Relaxed surfaces of AlCdSbTe (Pca21)

Miller indices refer to the conventional cell with roughly a = 7.7 Å, b = 8.9 Å, c = 7.3 Å. A slab's termination, or an adsorbate's site, needn't be the most stable one. Unless it was free, the lattice is the bulk crystal's, which may come from another functional.

A (010) slab (8 Al, 8 Cd, 8 Sb and 8 Te atoms), relaxed in r2SCAN+rVV10:
32
Lattice="7.3094 0 0 0 7.7079 0 0 0 29.9676" pbc="T T F"
Te 2.915 0.421 7.02
Te 6.569 3.433 7.02
Cd 0.274 0.937 7.796
Cd 3.928 2.916 7.796
Al 7.207 4.459 9.373
Al 3.552 7.103 9.373
Sb 2.576 4.617 9.508
Sb 6.231 6.944 9.508
Sb 2.576 0.745 11.465
Sb 6.231 3.109 11.465
Al 7.21 0.633 11.555
Al 3.555 3.221 11.555
Cd 7.305 4.476 13.62
Cd 3.651 7.086 13.62
Te 2.831 4.368 13.832
Te 6.486 7.194 13.832
Te 2.831 0.514 16.135
Te 6.486 3.34 16.135
Cd 7.305 0.622 16.347
Cd 3.651 3.232 16.347
Al 7.21 4.487 18.413
Al 3.555 7.075 18.413
Sb 2.576 4.599 18.502
Sb 6.231 6.963 18.502
Sb 2.576 0.763 20.46
Sb 6.231 3.09 20.46
Al 7.207 0.605 20.594
Al 3.552 3.249 20.594
Cd 0.274 4.791 22.172
Cd 3.928 6.77 22.172
Te 2.915 4.275 22.948
Te 6.569 7.287 22.948
